Relaxed structures: Fm-3m HoTe(100) on Fm-3m VH2(111)

5 cells of HoTe(100) on 12 of VH2(111), with [001] along [10-1]; the film is strained by +0.9% and −2.9% in the plane and +0.4% along its normal. The learned potential PET-MAD placed the film on the substrate, for up to three pairs of terminations. DFT then relaxed up to 6 Å on each side of the interface, with the rest of the substrate held and the rest of the film rigid, and the same atoms of each slab alone.

The interface (96 H, 20 Ho, 20 Te and 48 V atoms), relaxed in r2SCAN+rVV10:
184
Lattice="5.9139 0 0 -2.9569 15.3647 0 0 0 34.56" pbc="T T F"
H 0 1.697 6.501
H 2.957 1.697 6.501
H 1.479 4.258 6.501
H 4.436 4.258 6.501
H 0 6.819 6.501
H 2.957 6.819 6.501
H -1.478 9.38 6.501
H 1.479 9.38 6.501
H 0 11.94 6.501
H 2.957 11.94 6.501
H -1.478 14.501 6.501
H 1.479 14.501 6.501
V 1.48 2.552 7.269
V 4.436 2.552 7.269
V 0.001 5.113 7.269
V 2.958 5.113 7.269
V -1.477 7.674 7.269
V 1.48 7.674 7.269
V 0.001 10.235 7.269
V 2.958 10.235 7.269
V -1.477 12.795 7.269
V 1.48 12.795 7.269
V -2.956 15.356 7.269
V 0.001 15.356 7.269
H 1.477 0.845 7.795
H 4.434 0.845 7.795
H -0.001 3.406 7.795
H 2.956 3.406 7.795
H 1.477 5.967 7.795
H 4.434 5.967 7.795
H -0.001 8.527 7.795
H 2.956 8.527 7.795
H -1.48 11.088 7.795
H 1.477 11.088 7.795
H -0.001 13.649 7.795
H 2.956 13.649 7.795
H 1.477 2.558 9.009
H 4.434 2.558 9.009
H -0.002 5.119 9.009
H 2.955 5.119 9.009
H 1.477 7.68 9.009
H 4.434 7.68 9.009
H -0.002 10.241 9.009
H 2.955 10.241 9.009
H -1.48 12.802 9.009
H 1.477 12.802 9.009
H -0.002 15.362 9.009
H 2.955 15.362 9.009
V 1.476 0.852 9.617
V 4.433 0.852 9.617
V -0.002 3.413 9.617
V 2.954 3.413 9.617
V 1.476 5.974 9.617
V 4.433 5.974 9.617
V -0.002 8.535 9.617
V 2.954 8.535 9.617
V -1.481 11.096 9.617
V 1.476 11.096 9.617
V -0.002 13.656 9.617
V 2.955 13.656 9.617
H -0.002 1.705 10.209
H 2.954 1.705 10.209
H 1.476 4.265 10.209
H 4.433 4.265 10.209
H -0.002 6.826 10.209
H 2.954 6.826 10.209
H -1.481 9.387 10.209
H 1.476 9.387 10.209
H -0.002 11.948 10.209
H 2.954 11.948 10.209
H -1.481 14.509 10.209
H 1.476 14.509 10.209
H 1.476 0.851 11.427
H 4.44 0.851 11.426
H 0.003 3.406 11.417
H 2.96 3.403 11.419
H 1.485 5.971 11.426
H 4.437 5.973 11.427
H 0.004 8.518 11.429
H 2.96 8.541 11.426
H -1.481 11.1 11.422
H 1.482 11.098 11.421
H -0.001 13.65 11.432
H 2.956 13.674 11.422
V 0.001 1.71 12.013
V 2.96 1.692 12.011
V 1.476 4.258 12.001
V 4.45 4.259 11.997
V 0.007 6.808 12.027
V 2.959 6.835 12.028
V -1.46 9.389 12.006
V 1.47 9.388 12.008
V 0.002 11.929 12.018
V 2.958 11.969 12.007
V -1.476 14.513 12.021
V 1.476 14.513 12.021
H 0 0.013 12.647
H 1.478 2.557 12.625
H 4.442 2.557 12.626
H 2.962 5.107 12.573
H -1.446 7.68 12.634
H 1.466 7.679 12.643
H 2.961 10.254 12.571
H -1.468 12.804 12.636
H 1.468 12.802 12.636
H 0.009 5.111 12.681
H 0.006 10.233 12.668
H -0.001 15.356 12.656
H 0.001 1.703 13.834
H 1.484 4.32 13.84
H 4.469 4.318 13.847
H 2.985 6.847 13.839
H -1.425 9.358 13.845
H 1.453 9.352 13.844
H 2.955 11.891 13.819
H 2.956 1.786 13.884
H 0.026 6.809 13.864
H -0.004 11.962 13.881
H -1.463 14.521 13.871
H 1.456 14.521 13.87
V 1.442 2.629 14.437
V 4.469 2.621 14.434
V 2.982 5.193 14.384
V 2.97 10.134 14.361
V 2.954 15.329 14.445
V 2.954 0.099 14.45
V 0.024 5.133 14.508
V -1.467 7.643 14.458
V 1.526 7.639 14.451
V 0.013 10.274 14.462
V -1.534 12.783 14.452
V 1.521 12.78 14.453
H -0.007 13.682 15.08
H 2.969 3.491 15.191
H 0.029 8.52 15.181
H 2.986 8.529 15.225
H -1.573 11.075 15.242
H 1.578 11.068 15.23
H 1.412 0.934 15.304
H 4.5 0.934 15.304
H 2.952 13.568 15.289
H 0.003 3.342 15.354
H 1.591 5.957 15.392
H 4.386 5.995 15.398
Ho -0.013 1.739 17.006
Ho 2.938 11.183 17.012
Ho 2.897 4.519 17.107
Ho -0.077 7.7 17.154
Ho -0.01 13.727 17.157
Te 2.936 1.533 18.132
Te -0.048 4.695 18.146
Te 2.898 7.698 18.141
Te -0.017 10.738 18.097
Te 2.943 14.054 18.186
Ho 2.953 1.569 21.105
Ho 2.955 7.718 21.11
Ho -0.004 10.789 21.115
Ho 2.954 13.877 21.139
Ho -0.004 4.656 21.152
Te -0.005 1.587 21.432
Te 2.95 4.644 21.366
Te -0.006 7.725 21.405
Te 2.952 10.798 21.361
Te -0.005 13.861 21.383
Te 2.952 1.579 24.161
Te -0.005 4.651 24.161
Te 2.952 7.724 24.161
Te -0.005 10.797 24.161
Te 2.952 13.87 24.161
Ho -0.004 1.577 24.845
Ho 2.953 4.65 24.845
Ho -0.004 7.723 24.845
Ho 2.953 10.796 24.845
Ho -0.004 13.869 24.845
Ho 2.949 1.581 27.164
Ho -0.008 4.654 27.164
Ho 2.949 7.726 27.164
Ho -0.008 10.799 27.164
Ho 2.949 13.872 27.164
Te -0.007 1.582 27.951
Te 2.95 4.655 27.951
Te -0.007 7.728 27.951
Te 2.95 10.801 27.951
Te -0.007 13.874 27.951

The strained slab of Fm-3m HoTe(100) alone (20 Ho and 20 Te atoms), relaxed in r2SCAN+rVV10:
40
Lattice="5.9139 0 0 -2.9569 15.3647 0 0 0 24" pbc="T T F"
Te 2.452 1.569 6.936
Te -0.505 4.644 6.934
Te 2.453 7.718 6.934
Te -0.504 10.788 6.932
Te 2.452 13.865 6.935
Ho 5.409 1.573 7.688
Ho 2.452 4.644 7.689
Ho -0.505 7.716 7.688
Ho 2.452 10.791 7.688
Ho -0.505 13.859 7.688
Ho 2.454 1.573 10.021
Ho -0.502 4.643 10.019
Ho 2.455 7.715 10.018
Ho -0.503 10.791 10.018
Ho 2.455 13.857 10.02
Te 5.411 1.569 10.691
Te 2.455 4.645 10.692
Te -0.502 7.717 10.691
Te 2.454 10.787 10.692
Te -0.502 13.864 10.691
Te 2.448 1.577 13.315
Te -0.509 4.65 13.315
Te 2.448 7.723 13.315
Te -0.509 10.796 13.315
Te 2.448 13.869 13.315
Ho 5.405 1.576 13.999
Ho 2.449 4.649 13.999
Ho -0.508 7.722 13.999
Ho 2.449 10.794 13.999
Ho -0.508 13.867 13.999
Ho 2.445 1.579 16.319
Ho -0.512 4.652 16.319
Ho 2.445 7.725 16.319
Ho -0.512 10.798 16.319
Ho 2.445 13.871 16.319
Te 5.402 1.581 17.106
Te 2.445 4.654 17.106
Te -0.511 7.727 17.106
Te 2.445 10.8 17.106
Te -0.511 13.873 17.106
